Relaxed surfaces of Ag3Hf (Pmmn)

Miller indices refer to the conventional cell with roughly a = 4.9 Å, b = 6.1 Å, c = 5.0 Å. A slab's termination, or an adsorbate's site, needn't be the most stable one. Unless it was free, the lattice is the bulk crystal's, which may come from another functional.

A (001) slab (18 Ag and 6 Hf atoms), relaxed in r2SCAN:
24
Lattice="4.8209 0 0 0 5.9996 0 0 0 28.252" pbc="T T F"
Ag 1.205 3.022 7.476
Ag 1.205 5.977 7.476
Ag 3.616 1.5 8.205
Hf 3.616 4.5 8.419
Hf 1.205 1.5 9.827
Ag 1.205 4.5 10.081
Ag 3.616 0.036 10.816
Ag 3.616 2.964 10.816
Ag 1.205 0.02 12.454
Ag 1.205 2.98 12.454
Ag 3.616 1.5 13.31
Hf 3.616 4.5 13.343
Hf 1.205 1.5 14.909
Ag 1.205 4.5 14.942
Ag 3.616 3.02 15.798
Ag 3.616 5.98 15.798
Ag 1.205 3.036 17.436
Ag 1.205 5.963 17.436
Ag 3.616 1.5 18.171
Hf 3.616 4.5 18.425
Hf 1.205 1.5 19.833
Ag 1.205 4.5 20.047
Ag 3.616 0.023 20.776
Ag 3.616 2.977 20.776

A (021) slab (24 Ag and 8 Hf atoms), relaxed in r2SCAN:
32
Lattice="4.8209 0 0 0 11.5856 0 0 0 23.5631" pbc="T T F"
Ag 3.616 8.615 7.496
Ag 3.616 11.514 7.497
Ag 3.616 2.761 7.685
Hf 3.616 5.658 7.849
Ag 1.205 4.17 8.206
Ag 1.205 7.166 8.163
Ag 1.205 10.024 8.168
Hf 1.205 1.278 8.489
Hf 3.616 10.19 9.949
Ag 3.616 7.246 10.124
Ag 3.616 4.214 10.238
Ag 3.616 1.405 10.254
Hf 1.205 5.728 10.63
Ag 1.205 8.65 10.823
Ag 1.205 2.8 10.941
Ag 1.205 11.468 10.983
Ag 3.616 5.678 12.622
Ag 3.616 8.596 12.58
Ag 3.616 11.414 12.74
Hf 3.616 2.751 12.934
Ag 1.205 4.265 13.326
Ag 1.205 7.073 13.309
Ag 1.205 1.232 13.439
Hf 1.205 9.874 13.614
Hf 3.616 7.201 15.074
Ag 3.616 1.313 15.4
Ag 3.616 4.309 15.357
Ag 3.616 10.04 15.395
Hf 1.205 2.821 15.714
Ag 1.205 5.717 15.878
Ag 1.205 8.55 16.067
Ag 1.205 11.449 16.067

A (011) slab (18 Ag and 6 Hf atoms), relaxed in r2SCAN:
24
Lattice="4.8209 0 0 0 7.7816 0 0 0 25.8388" pbc="T T F"
Ag 3.616 0.493 7.54
Ag 1.205 6.669 7.771
Ag 3.616 3.237 8.496
Hf 1.205 1.552 8.839
Hf 3.616 6.089 9.392
Ag 1.205 4.382 9.549
Ag 3.616 0.999 10.468
Ag 1.205 7.106 10.724
Ag 3.616 3.762 11.299
Ag 1.205 2.077 11.648
Ag 3.616 6.484 12.307
Hf 1.205 4.759 12.528
Hf 3.616 1.553 13.311
Ag 1.205 7.61 13.532
Ag 3.616 4.235 14.191
Ag 1.205 2.55 14.54
Ag 3.616 6.987 15.115
Ag 1.205 5.312 15.371
Ag 3.616 1.93 16.29
Hf 1.205 0.223 16.447
Hf 3.616 4.76 17
Ag 1.205 3.074 17.342
Ag 3.616 7.424 18.068
Ag 1.205 5.819 18.299

A (100) slab (18 Ag and 6 Hf atoms), relaxed in r2SCAN:
24
Lattice="4.9556 0 0 0 5.9996 0 0 0 27.0522" pbc="T T F"
Ag 0.752 1.5 7.47
Ag 3.204 3.012 7.453
Ag 3.204 5.987 7.453
Hf 0.678 4.5 7.63
Hf 4.17 1.5 9.829
Ag 1.656 3.006 9.925
Ag 4.101 4.5 9.95
Ag 1.656 5.993 9.925
Ag 3.292 0.027 12.317
Ag 0.829 1.5 12.318
Ag 3.292 2.972 12.317
Hf 0.788 4.5 12.337
Hf 4.167 1.5 14.716
Ag 1.663 3.027 14.735
Ag 4.126 4.5 14.734
Ag 1.663 5.972 14.735
Ag 3.299 0.007 17.127
Ag 0.854 1.5 17.103
Ag 3.299 2.993 17.127
Hf 0.786 4.5 17.224
Hf 4.278 1.5 19.422
Ag 1.751 0.012 19.6
Ag 1.751 2.988 19.6
Ag 4.204 4.5 19.582

A (012) slab (30 Ag and 10 Hf atoms), relaxed in r2SCAN:
40
Lattice="4.8209 0 0 0 12.9823 0 0 0 27.2361" pbc="T T F"
Ag 1.205 12.251 7.649
Ag 3.616 0.846 7.815
Ag 1.205 9.522 8.622
Hf 3.616 11.22 9.038
Hf 1.205 1.582 9.339
Ag 3.616 3.27 9.373
Ag 1.205 6.788 9.645
Ag 3.616 8.424 9.901
Ag 1.205 11.879 10.571
Ag 3.616 0.544 10.735
Ag 1.205 4.115 10.687
Hf 3.616 5.717 11.061
Hf 1.205 9.046 11.374
Ag 3.616 10.729 11.842
Ag 1.205 1.219 12.18
Ag 3.616 2.957 12.201
Ag 1.205 6.383 12.581
Ag 3.616 8.044 12.871
Ag 1.205 11.438 13.33
Hf 3.616 0.172 13.604
Hf 1.205 3.611 13.632
Ag 3.616 5.327 13.906
Ag 1.205 8.722 14.365
Ag 3.616 10.382 14.655
Ag 1.205 0.826 15.035
Ag 3.616 2.564 15.056
Ag 1.205 6.036 15.395
Hf 3.616 7.719 15.863
Hf 1.205 11.048 16.175
Ag 1.205 3.24 16.501
Ag 3.616 12.651 16.549
Ag 3.616 4.886 16.665
Ag 1.205 8.341 17.336
Ag 3.616 9.977 17.591
Ag 1.205 0.513 17.863
Hf 3.616 2.201 17.897
Hf 1.205 5.545 18.198
Ag 3.616 7.244 18.614
Ag 1.205 2.937 19.421
Ag 3.616 4.515 19.587
